Relaxed structures from a DFT study of these cases:
- pentanenitrile adsorbed on methylated amorphous SiO2 (a model of SiOCH), with 2.8 Si-CH3 and 1.4 OH per nm²
- the reaction O-H* + BuCN → O-(BuCN·H)* (BuCN = pentanenitrile) on methylated amorphous SiO2 (a model of SiOCH), with 2.8 Si-CH3 and 1.4 OH per nm²

They can include metastable forms and reference structures, such as a clean host or a free molecule. Learned potentials proposed many of the starting structures, and made any amorphous part.

A slab (C9H29NO56Si29), relaxed in r2SCAN+rVV10 with the first 34 atoms held:
124
Lattice="12.0481 0 0 -0.1842 12.0409 0 0 0 32.5" pbc="T T F"
H 6.495 8.504 6
H 1.397 2.37 6.221
H 5.891 4.253 6.189
H 11.44 11.547 6.236
O 0.269 11.59 6.618
O 0.771 2.226 6.933
O 8.161 3.645 7.092
H 10.634 4.226 7.212
Si 6.606 3.958 7.436
Si 6.571 8.685 7.449
Si 0.771 0.764 7.654
O 7.192 10.182 7.744
H 2.94 4.14 7.884
Si 9.444 3.98 8.027
O 5.941 2.668 8.148
O 7.549 7.546 8.092
O 5.076 8.57 8.086
O 2.237 0.405 8.21
O 6.488 5.182 8.481
O 9.145 0.083 8.704
O 11.695 0.874 8.784
O 9.067 5.368 8.81
O 3.884 10.753 8.875
O 9.703 2.679 8.951
Si 7.654 6.183 8.968
Si 7.948 10.878 9
Si 3.326 0.06 9.346
Si 10.2 1.178 9.301
Si 4.285 9.267 9.312
O 8.806 9.659 9.647
O 2.968 8.441 9.835
O 6.863 11.426 10.101
O 5.329 9.28 10.562
O 2.308 11.819 10.685
Si 3.012 4.296 9.328
O 3.019 5.89 9.469
O 4.476 1.162 9.663
Si 5.367 2.515 9.67
O 4.375 3.739 9.996
O 1.79 3.595 10.133
O 7.306 6.462 10.518
Si 2.849 7.023 10.577
O 6.534 2.641 10.812
O 10.327 1.085 10.903
Si 9.203 9.481 11.214
O 1.4 6.788 11.273
O 11.725 3.253 11.548
O 10.682 10.023 11.482
O 4.128 7.036 11.588
Si 1.294 3.31 11.651
O 9.014 7.967 11.722
Si 7.094 11.47 11.715
Si 10.47 2.318 11.942
O 9.047 3.153 11.885
Si 4.964 8.407 11.92
O 7.936 0.853 12.039
Si 7.581 2.415 12.035
Si 7.667 7.095 11.955
Si 2.006 0.29 12.133
O 8.175 10.352 12.097
O 1.977 1.93 12.201
O 0.32 11.824 12.333
O 6.403 7.971 12.518
O 1.703 4.572 12.619
Si 1.163 6.12 12.737
Si 11.437 10.598 12.79
O 5.87 11.285 12.754
O 3.98 9.259 12.87
O 7.972 5.973 13.052
O 0.278 9.341 13.282
O 2.75 11.627 13.257
O 10.772 1.798 13.425
O 11.715 6.1 13.359
O 7.061 2.749 13.538
H 9.223 3.912 13.721
O 1.943 7.169 13.72
H 3.872 2.891 13.866
O 10.416 11.228 13.889
Si 3.355 10.288 13.962
Si 1.145 8.473 14.341
Si 5.963 11.258 14.422
Si 10.321 0.683 14.522
O 9.166 4.286 14.61
Si 8.516 5.785 14.578
H 7.015 9.116 14.743
H 8.265 10.354 14.71
O 8.747 0.944 14.769
H 4.435 5.049 14.77
O 6.206 0.744 14.949
Si 7.399 1.846 14.9
C 3.749 3.032 14.943
H 2.703 4.909 14.866
Si 11.313 6.467 14.936
O 9.73 6.825 14.921
O 2.269 9.497 14.876
O 4.527 10.726 14.956
C 7.262 10.131 15.061
C 3.629 4.522 15.29
C 2.586 2.274 15.352
H 4.619 2.577 15.423
O 0.092 7.826 15.383
H 6.286 5.511 15.576
N 1.652 1.686 15.681
H 11.422 4.141 15.745
C 7.184 6.082 15.805
H 6.923 7.142 15.802
O 11.074 0.88 15.917
H 12.03 1.088 15.915
C 11.787 5.11 16.083
H 0.825 5.061 16.182
H 7.255 10.16 16.154
C 7.349 2.757 16.491
H 6.554 3.5 16.529
H 4.284 6.889 16.578
H 8.295 3.25 16.699
H 2.542 6.671 16.702
C 3.669 4.817 16.782
H 7.51 5.826 16.814
H 11.383 5.301 17.08
C 3.503 6.304 17.069
H 4.613 4.458 17.206
H 7.156 2.021 17.275
H 2.877 4.249 17.284
H 3.552 6.511 18.139

A slab (C9H29NO56Si29), relaxed in r2SCAN+rVV10 with the first 34 atoms held:
124
Lattice="12.0481 0 0 -0.1842 12.0409 0 0 0 32.5" pbc="T T F"
H 6.495 8.504 6
H 1.397 2.37 6.221
H 5.891 4.253 6.189
H 11.44 11.547 6.236
O 0.269 11.59 6.618
O 0.771 2.226 6.933
O 8.161 3.645 7.092
H 10.634 4.226 7.212
Si 6.606 3.958 7.436
Si 6.571 8.685 7.449
Si 0.771 0.764 7.654
O 7.192 10.182 7.744
H 2.94 4.14 7.884
Si 9.444 3.98 8.027
O 5.941 2.668 8.148
O 7.549 7.546 8.092
O 5.076 8.57 8.086
O 2.237 0.405 8.21
O 6.488 5.182 8.481
O 9.145 0.083 8.704
O 11.695 0.874 8.784
O 9.067 5.368 8.81
O 3.884 10.753 8.875
O 9.703 2.679 8.951
Si 7.654 6.183 8.968
Si 7.948 10.878 9
Si 3.326 0.06 9.346
Si 10.2 1.178 9.301
Si 4.285 9.267 9.312
O 8.806 9.659 9.647
O 2.968 8.441 9.835
O 6.863 11.426 10.101
O 5.329 9.28 10.562
O 2.308 11.819 10.685
Si 3.014 4.301 9.331
O 3.022 5.896 9.468
O 4.476 1.163 9.664
Si 5.368 2.516 9.672
O 4.379 3.742 9.992
O 1.795 3.614 10.153
O 7.3 6.47 10.512
Si 2.849 7.024 10.582
O 6.534 2.645 10.818
O 10.334 1.09 10.902
Si 9.207 9.483 11.211
O 1.41 6.777 11.292
O 10.689 10.025 11.464
O 11.737 3.26 11.567
O 4.131 7.038 11.592
Si 1.309 3.318 11.672
O 9.018 7.969 11.719
Si 7.099 11.472 11.715
Si 10.478 2.324 11.94
O 9.054 3.157 11.879
Si 7.67 7.098 11.946
Si 4.968 8.407 11.921
O 7.942 0.855 12.032
Si 7.59 2.417 12.034
Si 2.012 0.298 12.133
O 8.182 10.355 12.096
O 1.99 1.932 12.2
O 0.326 11.829 12.332
O 6.409 7.972 12.519
O 1.717 4.57 12.653
Si 1.177 6.115 12.764
Si 11.448 10.594 12.772
O 5.878 11.289 12.759
O 3.99 9.258 12.879
O 7.979 5.959 13.024
O 0.29 9.335 13.256
O 2.756 11.629 13.254
O 10.764 1.792 13.421
O 11.727 6.097 13.39
O 7.089 2.74 13.549
H 9.257 3.917 13.738
O 1.951 7.18 13.734
O 10.424 11.208 13.876
Si 3.356 10.293 13.959
Si 1.141 8.481 14.336
Si 5.966 11.253 14.425
Si 10.331 0.662 14.506
O 9.207 4.319 14.616
Si 8.517 5.799 14.553
H 7.006 9.103 14.727
H 8.261 10.335 14.719
O 8.755 0.897 14.759
Si 7.425 1.822 14.9
H 4.442 3.063 14.88
Si 11.287 6.494 14.947
O 9.705 6.87 14.891
O 2.261 9.511 14.875
O 6.219 0.736 14.964
O 4.524 10.733 14.96
H 4.014 5.504 15.068
C 7.254 10.112 15.061
O 0.078 7.85 15.379
N 1.607 1.847 15.477
H 6.267 5.474 15.461
C 2.659 2.294 15.608
H 11.882 4.204 15.649
H 2.389 5.136 15.58
C 7.138 6.068 15.739
H 6.844 7.119 15.721
H -0.017 1.166 15.825
C 3.971 2.854 15.848
O 11.104 0.863 15.893
C 3.395 5.338 15.957
C 11.681 5.151 16.153
H 7.239 10.126 16.153
H 4.569 2.07 16.321
H 3.087 7.468 16.279
C 7.45 2.735 16.492
H 6.731 3.548 16.534
H 8.44 3.142 16.683
C 3.904 4.121 16.713
H 10.84 4.979 16.827
H 0.498 5.421 16.76
H 7.423 5.821 16.763
C 3.397 6.582 16.831
H 4.908 4.323 17.094
H 4.399 6.775 17.224
H 7.208 2.021 17.283
H 3.276 3.93 17.588
H 2.727 6.466 17.686

A slab (C9H29NO56Si29), relaxed in r2SCAN+rVV10 with the first 34 atoms held:
124
Lattice="12.0481 0 0 -0.1842 12.0409 0 0 0 32.5" pbc="T T F"
H 6.495 8.504 6
H 1.397 2.37 6.221
H 5.891 4.253 6.189
H 11.44 11.547 6.236
O 0.269 11.59 6.618
O 0.771 2.226 6.933
O 8.161 3.645 7.092
H 10.634 4.226 7.212
Si 6.606 3.958 7.436
Si 6.571 8.685 7.449
Si 0.771 0.764 7.654
O 7.192 10.182 7.744
H 2.94 4.14 7.884
Si 9.444 3.98 8.027
O 5.941 2.668 8.148
O 7.549 7.546 8.092
O 5.076 8.57 8.086
O 2.237 0.405 8.21
O 6.488 5.182 8.481
O 9.145 0.083 8.704
O 11.695 0.874 8.784
O 9.067 5.368 8.81
O 3.884 10.753 8.875
O 9.703 2.679 8.951
Si 7.654 6.183 8.968
Si 7.948 10.878 9
Si 3.326 0.06 9.346
Si 10.2 1.178 9.301
Si 4.285 9.267 9.312
O 8.806 9.659 9.647
O 2.968 8.441 9.835
O 6.863 11.426 10.101
O 5.329 9.28 10.562
O 2.308 11.819 10.685
Si 3.014 4.298 9.329
O 3.015 5.892 9.468
O 4.473 1.163 9.664
Si 5.367 2.515 9.67
O 4.378 3.741 9.993
O 1.794 3.597 10.142
O 7.31 6.463 10.517
Si 2.851 7.023 10.58
O 6.537 2.634 10.808
O 10.325 1.085 10.904
Si 9.199 9.483 11.214
O 1.408 6.787 11.286
O 11.722 3.255 11.547
O 10.677 10.034 11.48
O 4.135 7.033 11.584
Si 1.291 3.315 11.656
O 9.019 7.97 11.72
Si 7.092 11.471 11.715
Si 10.465 2.323 11.938
O 9.042 3.151 11.883
Si 4.972 8.4 11.919
Si 7.575 2.417 12.04
Si 7.677 7.088 11.956
Si 2.005 0.294 12.128
O 7.932 0.852 12.055
O 8.176 10.356 12.098
O 1.968 1.931 12.211
O 0.317 11.833 12.338
O 6.412 7.967 12.515
O 1.691 4.571 12.636
O 5.863 11.279 12.746
Si 1.161 6.123 12.752
Si 11.438 10.6 12.785
O 3.981 9.253 12.867
O 8.001 5.963 13.04
O 0.285 9.351 13.276
O 2.742 11.624 13.258
O 10.771 1.8 13.423
O 11.706 6.12 13.357
O 7.051 2.763 13.535
H 9.227 3.909 13.738
O 1.94 7.173 13.733
O 10.425 11.231 13.902
Si 3.357 10.282 13.954
H 2.889 3.325 14.272
Si 1.14 8.474 14.345
Si 5.963 11.261 14.413
Si 10.304 0.689 14.51
O 9.16 4.277 14.629
Si 8.498 5.776 14.588
H 7.06 9.132 14.686
O 8.756 1.014 14.804
H 8.273 10.402 14.756
O 6.208 0.746 14.931
Si 7.373 1.882 14.913
H 4.221 2.34 14.871
Si 11.305 6.477 14.94
O 9.718 6.809 14.944
O 2.26 9.51 14.876
O 4.525 10.731 14.949
H 2.003 1.203 15.035
C 7.263 10.138 15.055
C 3.313 2.875 15.172
O 0.063 7.856 15.376
H 6.227 5.502 15.497
H 11.503 4.153 15.716
H 6.847 7.131 15.726
C 2.322 1.899 15.817
C 7.119 6.074 15.753
O 11.093 0.879 15.906
H 11.888 0.375 16.087
H 1.43 2.442 16.142
C 3.684 3.955 16.068
H 0.89 5.126 16.134
C 11.846 5.127 16.063
H 7.207 10.12 16.146
C 7.251 2.78 16.502
H 3.839 0.624 16.635
H 6.369 3.419 16.555
H 8.134 3.376 16.713
N 3.954 4.813 16.791
H 7.388 5.835 16.783
H 1.5 11.391 16.758
C 2.924 1.117 16.976
H 11.46 5.286 17.072
H 7.151 2.02 17.281
C 1.957 0.08 17.53
H 3.217 1.813 17.769
H 1.047 0.55 17.912
H 2.215 11.553 18.349

A slab (C9H29NO56Si29), relaxed in r2SCAN+rVV10 with the first 34 atoms held:
124
Lattice="12.0481 0 0 -0.1842 12.0409 0 0 0 32.5" pbc="T T F"
H 6.495 8.504 6
H 1.397 2.37 6.221
H 5.891 4.253 6.189
H 11.44 11.547 6.236
O 0.269 11.59 6.618
O 0.771 2.226 6.933
O 8.161 3.645 7.092
H 10.634 4.226 7.212
Si 6.606 3.958 7.436
Si 6.571 8.685 7.449
Si 0.771 0.764 7.654
O 7.192 10.182 7.744
H 2.94 4.14 7.884
Si 9.444 3.98 8.027
O 5.941 2.668 8.148
O 7.549 7.546 8.092
O 5.076 8.57 8.086
O 2.237 0.405 8.21
O 6.488 5.182 8.481
O 9.145 0.083 8.704
O 11.695 0.874 8.784
O 9.067 5.368 8.81
O 3.884 10.753 8.875
O 9.703 2.679 8.951
Si 7.654 6.183 8.968
Si 7.948 10.878 9
Si 3.326 0.06 9.346
Si 10.2 1.178 9.301
Si 4.285 9.267 9.312
O 8.806 9.659 9.647
O 2.968 8.441 9.835
O 6.863 11.426 10.101
O 5.329 9.28 10.562
O 2.308 11.819 10.685
Si 3.012 4.297 9.332
O 3.014 5.892 9.47
O 4.475 1.163 9.663
Si 5.366 2.516 9.668
O 4.381 3.744 9.991
O 1.801 3.597 10.157
O 7.304 6.468 10.514
Si 2.851 7.023 10.581
O 6.542 2.642 10.8
O 10.325 1.083 10.903
Si 9.207 9.486 11.213
O 1.41 6.786 11.291
O 10.687 10.025 11.485
O 11.735 3.245 11.561
O 4.136 7.035 11.586
Si 1.305 3.306 11.675
O 9.022 7.971 11.717
Si 7.095 11.471 11.713
Si 10.474 2.315 11.944
O 9.05 3.151 11.884
Si 7.678 7.095 11.947
Si 4.974 8.402 11.921
O 7.929 0.855 12.044
Si 7.58 2.42 12.027
Si 2.01 0.288 12.136
O 8.18 10.357 12.096
O 1.981 1.924 12.222
O 0.321 11.827 12.337
O 6.415 7.967 12.518
O 1.696 4.568 12.651
O 5.868 11.28 12.749
Si 1.161 6.113 12.753
Si 11.442 10.6 12.793
O 4 9.246 12.89
O 8.004 5.959 13.021
O 2.751 11.602 13.247
O 0.285 9.347 13.291
O 10.761 1.791 13.429
O 11.7 6.116 13.353
O 7.052 2.763 13.525
H 9.227 3.892 13.717
O 1.935 7.16 13.743
O 10.415 11.226 13.893
Si 3.353 10.276 13.968
Si 1.139 8.468 14.353
Si 5.957 11.261 14.411
Si 10.298 0.678 14.52
O 9.159 4.267 14.606
Si 8.505 5.765 14.559
H 8.261 10.366 14.703
O 8.729 0.968 14.767
H 7.014 9.126 14.751
O 6.192 0.751 14.935
Si 7.378 1.865 14.884
Si 11.3 6.468 14.932
O 9.71 6.801 14.945
O 2.278 9.476 14.888
O 4.522 10.738 14.963
C 7.259 10.144 15.06
H 6.229 5.466 15.387
O 0.067 7.833 15.385
H 4.354 3.479 15.477
H 3.395 5.796 15.595
H 2.621 3.416 15.677
C 7.099 6.04 15.707
H 6.823 7.096 15.697
H 11.354 4.154 15.777
O 11.025 0.872 15.932
H 11.971 0.636 16.001
H 0.849 4.995 16.012
N 1.678 0.424 16.087
C 11.811 5.103 16.053
C 3.548 3.706 16.184
H 7.256 10.181 16.152
H 4.675 1.159 16.483
C 7.308 2.766 16.483
H 6.478 3.469 16.53
C 3.531 5.197 16.497
C 2.647 0.823 16.564
H 8.233 3.299 16.686
H 7.343 5.77 16.736
H 4.466 5.508 16.968
H 11.544 5.335 17.086
C 3.845 1.362 17.167
H 2.723 5.444 17.189
H 7.162 2.016 17.265
C 3.722 2.869 17.444
H 4.629 3.176 17.972
H 4.037 0.806 18.089
H 2.885 3.048 18.126

A slab (C9H29NO56Si29), relaxed in r2SCAN+rVV10 with the first 34 atoms held:
124
Lattice="12.0481 0 0 -0.1842 12.0409 0 0 0 32.5" pbc="T T F"
H 6.495 8.504 6
H 1.397 2.37 6.221
H 5.891 4.253 6.189
H 11.44 11.547 6.236
O 0.269 11.59 6.618
O 0.771 2.226 6.933
O 8.161 3.645 7.092
H 10.634 4.226 7.212
Si 6.606 3.958 7.436
Si 6.571 8.685 7.449
Si 0.771 0.764 7.654
O 7.192 10.182 7.744
H 2.94 4.14 7.884
Si 9.444 3.98 8.027
O 5.941 2.668 8.148
O 7.549 7.546 8.092
O 5.076 8.57 8.086
O 2.237 0.405 8.21
O 6.488 5.182 8.481
O 9.145 0.083 8.704
O 11.695 0.874 8.784
O 9.067 5.368 8.81
O 3.884 10.753 8.875
O 9.703 2.679 8.951
Si 7.654 6.183 8.968
Si 7.948 10.878 9
Si 3.326 0.06 9.346
Si 10.2 1.178 9.301
Si 4.285 9.267 9.312
O 8.806 9.659 9.647
O 2.968 8.441 9.835
O 6.863 11.426 10.101
O 5.329 9.28 10.562
O 2.308 11.819 10.685
Si 3.013 4.299 9.329
O 3.015 5.893 9.47
O 4.474 1.163 9.664
Si 5.367 2.515 9.67
O 4.377 3.74 9.993
O 1.793 3.599 10.142
O 7.31 6.463 10.518
Si 2.852 7.024 10.582
O 6.537 2.635 10.807
O 10.326 1.085 10.904
Si 9.2 9.482 11.214
O 1.411 6.786 11.29
O 11.722 3.256 11.549
O 10.679 10.032 11.479
O 4.137 7.034 11.584
Si 1.29 3.316 11.656
O 9.02 7.969 11.721
Si 7.093 11.471 11.715
Si 10.466 2.322 11.939
O 9.043 3.151 11.884
Si 4.973 8.402 11.92
Si 7.574 2.417 12.039
Si 7.677 7.089 11.957
Si 2.004 0.294 12.127
O 7.931 0.853 12.054
O 8.178 10.357 12.098
O 1.966 1.931 12.21
O 0.317 11.832 12.336
O 6.413 7.97 12.516
O 1.693 4.569 12.638
O 5.864 11.277 12.747
Si 1.165 6.122 12.757
Si 11.44 10.597 12.783
O 3.981 9.254 12.868
O 7.999 5.964 13.042
O 0.289 9.349 13.272
O 2.743 11.626 13.256
O 10.773 1.796 13.423
O 11.71 6.118 13.362
O 7.05 2.763 13.534
H 9.23 3.91 13.731
O 1.943 7.173 13.739
O 10.427 11.227 13.901
Si 3.357 10.283 13.955
H 2.944 3.232 14.209
Si 1.142 8.476 14.346
Si 5.963 11.262 14.414
Si 10.305 0.685 14.508
O 9.159 4.274 14.624
Si 8.499 5.773 14.588
H 8.265 10.367 14.698
O 8.756 1.007 14.799
H 7.021 9.125 14.761
O 6.208 0.748 14.931
Si 7.375 1.88 14.911
H 4.255 2.281 14.899
Si 11.307 6.479 14.943
O 9.719 6.807 14.945
O 2.259 9.515 14.877
O 4.524 10.735 14.949
H 2.013 1.166 15.041
C 3.339 2.83 15.143
C 7.265 10.145 15.06
O 0.06 7.861 15.375
H 6.229 5.503 15.506
H 6.86 7.126 15.746
C 2.328 1.884 15.805
H 11.45 4.169 15.772
C 7.125 6.067 15.761
O 11.091 0.877 15.905
C 3.681 3.954 15.994
H 11.886 0.373 16.092
H 1.437 2.445 16.101
H 0.894 5.091 16.09
C 11.849 5.137 16.074
H 7.265 10.19 16.152
C 7.261 2.774 16.504
H 6.38 3.414 16.562
H 3.82 0.616 16.676
H 8.145 3.368 16.714
N 3.93 4.851 16.677
H 7.401 5.818 16.787
H 1.466 11.417 16.83
C 2.91 1.134 16.995
H 11.523 5.342 17.096
H 7.163 2.01 17.279
C 1.924 0.13 17.576
H 3.209 1.852 17.766
H 1.016 0.626 17.931
H 2.166 11.63 18.422

A slab (C9H29NO56Si29), relaxed in r2SCAN+rVV10 with the first 34 atoms held:
124
Lattice="12.0481 0 0 -0.1842 12.0409 0 0 0 32.5" pbc="T T F"
H 6.495 8.504 6
H 1.397 2.37 6.221
H 5.891 4.253 6.189
H 11.44 11.547 6.236
O 0.269 11.59 6.618
O 0.771 2.226 6.933
O 8.161 3.645 7.092
H 10.634 4.226 7.212
Si 6.606 3.958 7.436
Si 6.571 8.685 7.449
Si 0.771 0.764 7.654
O 7.192 10.182 7.744
H 2.94 4.14 7.884
Si 9.444 3.98 8.027
O 5.941 2.668 8.148
O 7.549 7.546 8.092
O 5.076 8.57 8.086
O 2.237 0.405 8.21
O 6.488 5.182 8.481
O 9.145 0.083 8.704
O 11.695 0.874 8.784
O 9.067 5.368 8.81
O 3.884 10.753 8.875
O 9.703 2.679 8.951
Si 7.654 6.183 8.968
Si 7.948 10.878 9
Si 3.326 0.06 9.346
Si 10.2 1.178 9.301
Si 4.285 9.267 9.312
O 8.806 9.659 9.647
O 2.968 8.441 9.835
O 6.863 11.426 10.101
O 5.329 9.28 10.562
O 2.308 11.819 10.685
Si 3.013 4.295 9.331
O 3.015 5.89 9.468
O 4.475 1.163 9.663
Si 5.367 2.515 9.668
O 4.382 3.744 9.992
O 1.802 3.589 10.15
O 7.303 6.466 10.514
Si 2.848 7.022 10.579
O 6.544 2.64 10.797
O 10.329 1.088 10.904
Si 9.206 9.487 11.214
O 1.405 6.777 11.284
O 10.683 10.027 11.494
O 11.737 3.251 11.562
O 4.132 7.035 11.586
Si 1.309 3.304 11.67
O 9.021 7.971 11.716
Si 7.095 11.474 11.713
Si 10.475 2.321 11.944
O 9.05 3.155 11.885
Si 7.677 7.096 11.946
Si 4.972 8.401 11.919
O 7.935 0.857 12.043
Si 7.581 2.421 12.026
Si 2.011 0.284 12.138
O 8.175 10.356 12.097
O 1.978 1.92 12.223
O 0.325 11.819 12.347
O 6.413 7.966 12.516
O 1.716 4.564 12.641
O 5.867 11.291 12.749
Si 1.173 6.108 12.751
Si 11.434 10.601 12.807
O 4.003 9.251 12.886
O 8.001 5.964 13.026
O 2.757 11.605 13.249
O 0.261 9.343 13.319
O 10.763 1.8 13.43
O 11.724 6.082 13.378
O 7.042 2.765 13.519
H 9.221 3.906 13.728
O 1.944 7.171 13.722
O 10.404 11.238 13.898
Si 3.358 10.276 13.967
Si 1.145 8.463 14.357
Si 5.959 11.268 14.411
Si 10.292 0.692 14.523
H 3.816 5.24 14.513
O 9.148 4.282 14.617
Si 8.517 5.789 14.561
H 7.034 9.137 14.722
H 8.268 10.389 14.716
O 8.726 0.994 14.773
O 6.191 0.754 14.943
Si 7.366 1.879 14.887
Si 11.312 6.455 14.948
O 9.731 6.824 14.92
O 2.286 9.472 14.883
H 2.738 2.974 15.033
O 4.526 10.737 14.963
H 4.484 2.952 15.075
C 7.264 10.151 15.055
H 6.26 5.538 15.423
O 0.101 7.804 15.403
C 3.627 4.878 15.524
C 3.603 3.359 15.584
C 7.141 6.096 15.732
H 6.885 7.157 15.724
H 11.335 4.136 15.774
O 11.021 0.883 15.934
H 2.683 5.313 15.855
H 11.935 0.547 16.023
N 1.604 0.174 16.107
C 11.73 5.092 16.112
H 7.246 10.167 16.147
H 0.763 5.004 16.227
H 4.401 5.282 16.18
C 7.275 2.798 16.474
H 6.467 3.528 16.482
C 2.548 0.658 16.555
H 4.586 0.976 16.572
H 8.209 3.307 16.698
H 7.396 5.821 16.756
C 3.576 2.849 17.019
C 3.703 1.32 17.118
H 11.315 5.306 17.1
H 7.081 2.065 17.261
H 2.658 3.173 17.52
H 4.411 3.279 17.579
H 3.802 0.996 18.158

A slab (C9H29NO56Si29), relaxed in r2SCAN+rVV10 with the first 34 atoms held:
124
Lattice="12.0481 0 0 -0.1842 12.0409 0 0 0 32.5" pbc="T T F"
H 6.495 8.504 6
H 1.397 2.37 6.221
H 5.891 4.253 6.189
H 11.44 11.547 6.236
O 0.269 11.59 6.618
O 0.771 2.226 6.933
O 8.161 3.645 7.092
H 10.634 4.226 7.212
Si 6.606 3.958 7.436
Si 6.571 8.685 7.449
Si 0.771 0.764 7.654
O 7.192 10.182 7.744
H 2.94 4.14 7.884
Si 9.444 3.98 8.027
O 5.941 2.668 8.148
O 7.549 7.546 8.092
O 5.076 8.57 8.086
O 2.237 0.405 8.21
O 6.488 5.182 8.481
O 9.145 0.083 8.704
O 11.695 0.874 8.784
O 9.067 5.368 8.81
O 3.884 10.753 8.875
O 9.703 2.679 8.951
Si 7.654 6.183 8.968
Si 7.948 10.878 9
Si 3.326 0.06 9.346
Si 10.2 1.178 9.301
Si 4.285 9.267 9.312
O 8.806 9.659 9.647
O 2.968 8.441 9.835
O 6.863 11.426 10.101
O 5.329 9.28 10.562
O 2.308 11.819 10.685
Si 3.019 4.302 9.334
O 3.017 5.896 9.477
O 4.474 1.163 9.663
Si 5.37 2.512 9.673
O 4.387 3.744 9.991
O 1.805 3.611 10.16
O 7.303 6.463 10.515
Si 2.849 7.027 10.589
O 6.537 2.615 10.821
O 10.329 1.088 10.904
Si 9.208 9.469 11.204
O 1.411 6.798 11.305
O 10.699 10.004 11.429
O 11.729 3.265 11.549
O 4.134 7.039 11.593
Si 1.301 3.328 11.675
O 9.02 7.959 11.719
Si 7.103 11.461 11.714
Si 10.473 2.333 11.928
O 9.046 3.152 11.874
Si 4.97 8.408 11.922
Si 7.587 2.404 12.045
Si 7.672 7.087 11.953
Si 2.003 0.304 12.126
O 7.948 0.838 12.073
O 8.189 10.346 12.089
O 1.968 1.938 12.213
O 0.306 11.852 12.312
O 6.411 7.969 12.517
O 1.676 4.584 12.66
Si 11.445 10.597 12.729
O 5.877 11.262 12.748
Si 1.15 6.134 12.771
O 3.982 9.261 12.872
O 7.988 5.951 13.033
O 0.321 9.375 13.227
O 2.733 11.628 13.255
O 10.77 1.808 13.419
O 11.688 6.15 13.366
O 7.098 2.743 13.555
H 9.249 3.907 13.758
O 1.923 7.182 13.763
O 10.361 11.207 13.79
Si 3.356 10.296 13.957
Si 1.134 8.51 14.334
Si 5.98 11.23 14.413
Si 10.332 0.643 14.451
H 3.594 1.909 14.475
O 9.182 4.294 14.641
Si 8.493 5.78 14.576
H 7.047 9.079 14.704
H 8.277 10.332 14.715
H 3.582 3.638 14.829
O 6.281 0.702 14.946
O 8.829 1.022 14.891
Si 7.409 1.859 14.928
Si 11.278 6.545 14.937
O 9.681 6.846 14.931
O 2.263 9.523 14.881
O 4.531 10.737 14.948
C 7.271 10.09 15.046
C 3.485 2.645 15.274
H 1.33 2.68 15.309
O 0.015 7.941 15.347
H 6.228 5.439 15.443
O 11.357 0.598 15.714
C 7.09 6.041 15.731
H 6.792 7.091 15.701
H 1.919 0.348 15.82
H 11.473 4.268 15.868
C 2.158 2.483 16
H 4.316 2.491 15.964
H 0.882 5.239 16.128
C 11.837 5.262 16.115
H 7.246 10.097 16.139
C 7.248 2.777 16.507
H 6.318 3.345 16.532
C 1.989 1.098 16.614
H 9.955 2.392 16.641
H 8.07 3.456 16.713
C 11.541 1.371 16.833
H 2.073 3.235 16.792
H 7.355 5.804 16.762
H 11.506 5.493 17.129
H 2.878 0.844 17.2
N 10.765 2.277 17.248
H 7.201 2.033 17.306
C 0.763 0.996 17.527
H 0.477 12.007 17.883
H 0.866 1.649 18.393
